Relaxed surfaces of SeNd4O5 (P-3m1)

Miller indices refer to the conventional cell with roughly a = 3.9 Å, c = 13.0 Å. A slab's termination, or an adsorbate's site, needn't be the most stable one. Unless it was free, the lattice is the bulk crystal's, which may come from another functional.

A (01-12) slab (16 Nd, 20 O and 4 Se atoms), relaxed in r2SCAN:
40
Lattice="3.9319 0 0 0 14.6873 0 0 0 26.6849" pbc="T T F"
O 1.966 4.436 7.932
O 0 11.133 8.154
Se 0 0.008 8.496
Nd 0 5.46 8.625
Nd 1.966 12.217 8.682
Nd 1.966 2.341 8.886
O 1.966 7.44 9.113
Nd 0 9.154 9.34
O 0 3.367 9.677
O 1.966 10.237 9.971
O 0 5.957 10.871
O 1.966 12.854 10.96
Nd 1.966 7.049 11.557
Nd 0 13.926 11.641
Se 1.966 1.575 11.761
O 0 8.905 11.826
Nd 0 3.889 11.979
Nd 1.966 10.778 12.178
O 1.966 4.958 12.725
O 0 11.834 12.825
O 1.966 7.59 13.86
O 0 14.466 13.96
Nd 0 8.645 14.507
Nd 1.966 0.848 14.706
Se 0 3.161 14.924
O 1.966 10.519 14.859
Nd 1.966 5.498 15.044
Nd 0 12.375 15.128
O 0 6.57 15.724
O 1.966 13.467 15.814
O 0 9.187 16.714
O 1.966 1.37 17.008
Nd 1.966 10.27 17.345
O 0 11.983 17.572
Nd 0 2.396 17.799
Nd 0 7.207 18.003
Nd 1.966 13.964 18.06
Se 1.966 4.729 18.189
O 1.966 8.291 18.531
O 0 0.3 18.753

A (01-11) slab (32 Nd, 40 O and 8 Se atoms), relaxed in r2SCAN:
80
Lattice="7.8637 0 0 -1.9659 13.4512 0 0 0 28.6968" pbc="T T F"
O 1.928 10.191 8.025
O 5.937 10.182 8.024
O 0.003 6.656 8.353
Nd 3.935 11.032 8.715
Nd 1.764 8.024 8.791
Nd 6.101 8.018 8.795
Nd -0.002 11.216 8.793
Se 3.963 0.067 9.096
Se 7.831 0.063 9.091
O 3.932 8.549 9.444
O 2.045 4.446 9.497
O 5.818 4.463 9.506
O 0.001 9.074 9.679
Nd 1.977 2.207 9.998
Nd 5.886 2.222 10.006
Nd 0.005 5.314 10.264
Nd 3.926 5.289 10.441
O 0.003 3.008 10.945
O 3.928 3.042 11.044
O 3.933 11.08 11.027
O 1.895 7.224 11.152
O 5.971 7.236 11.16
O -0.001 11.259 11.192
Nd 3.934 8.809 11.797
Nd -0.003 8.896 11.948
Nd 1.992 12.053 12.03
Nd 5.872 12.059 12.031
Se 1.97 0.861 12.648
Se 5.894 0.853 12.66
O 0.001 5.363 12.683
O 3.931 5.408 12.727
O 2.01 9.788 12.74
O 5.853 9.795 12.743
Nd 0.003 3.093 13.297
Nd 3.929 3.093 13.369
Nd 1.924 6.27 13.623
Nd 5.94 6.265 13.622
O 1.955 3.98 14.28
O 5.909 3.973 14.277
O 0 8.01 14.343
O 3.932 8.027 14.354
O 1.977 12.057 14.416
O 5.887 12.064 14.42
Nd 2.008 9.767 15.074
Nd 5.856 9.772 15.075
Nd 0.003 12.944 15.328
Nd 3.929 12.944 15.4
Se 0.004 1.733 16.037
Se 3.927 1.725 16.049
O 1.921 6.249 15.956
O 5.942 6.242 15.954
O 0.001 10.629 15.97
O 3.931 10.674 16.014
Nd 1.94 3.984 16.666
Nd 5.924 3.978 16.666
Nd 3.934 7.141 16.748
Nd -0.002 7.228 16.9
O 3.933 4.779 17.505
O 2.037 8.813 17.545
O 5.825 8.801 17.537
O -0.001 4.957 17.67
O 0.004 12.995 17.653
O 3.928 13.029 17.752
Nd 0.006 10.748 18.256
Nd 3.926 10.723 18.433
Nd 0.012 0.363 18.691
Nd 3.921 0.379 18.699
O 3.931 6.963 19.018
O 1.887 11.591 19.2
O 5.978 11.574 19.19
O -0.001 7.488 19.253
Se 1.935 2.519 19.601
Se 5.93 2.523 19.605
Nd 3.934 4.821 19.903
Nd 2.167 8.013 19.906
Nd 5.694 8.019 19.902
Nd -0.003 5.005 19.982
O 3.929 9.381 20.344
O 2.003 5.847 20.672
O 5.859 5.855 20.673

A (0001) slab (4 Nd, 5 O and 1 Se atoms), relaxed in r2SCAN with the first 4 atoms held:
10
Lattice="3.9319 0 0 -1.9659 3.4051 0 0 0 26.7642" pbc="T T F"
Nd 0 2.27 11.268
O 1.966 1.135 11.876
O 0 2.27 13.645
Nd 1.966 1.135 14.267
O 0 2.27 7.784
Nd 1.966 1.135 8.365
O 0 0 9.837
Se 0 0 16.324
Nd 0 2.27 18.382
O 1.966 1.135 18.986

A (01-13) slab (16 Nd, 20 O and 4 Se atoms), relaxed in r2SCAN with the first 17 atoms held:
40
Lattice="3.9319 0 0 -1.9659 16.5436 0 0 0 25.7867" pbc="T T F"
Se 1.966 2.103 10.816
O 1.966 5.612 10.947
Nd 1.966 16.327 11.193
O 1.966 8.405 11.64
Nd 0 9.584 12.158
O 1.966 11.426 12.155
Nd 0 13.267 12.152
O 1.966 14.446 12.67
Nd 1.966 6.524 13.117
O 0 0.696 13.363
Se 0 4.205 13.494
O 0 7.715 13.625
Nd 1.966 1.886 13.872
O 0 10.508 14.319
Nd 1.966 11.687 14.836
O 0 13.528 14.833
Nd 1.966 15.37 14.831
Se 1.966 16.394 7.86
Nd 1.966 2.099 8.007
O 1.966 12.93 8.128
O 0 3.269 8.237
Nd 0 14.085 8.501
O 0 6.478 9.048
Nd 1.966 7.548 9.537
Nd 1.966 11.204 9.628
O 0 9.562 9.651
O 0 12.394 10.084
Nd 0 4.535 10.25
O 0 15.152 10.649
O 1.966 0.002 15.33
Nd 0 8.675 15.803
O 1.966 2.81 15.968
O 1.966 9.757 16.133
Nd 0 4.009 16.512
Se 1.966 6.289 16.454
O 1.966 12.696 16.949
Nd 0 13.799 17.177
O 1.966 15.53 17.3
Nd 1.966 0.993 17.425
O 0 2.138 17.892
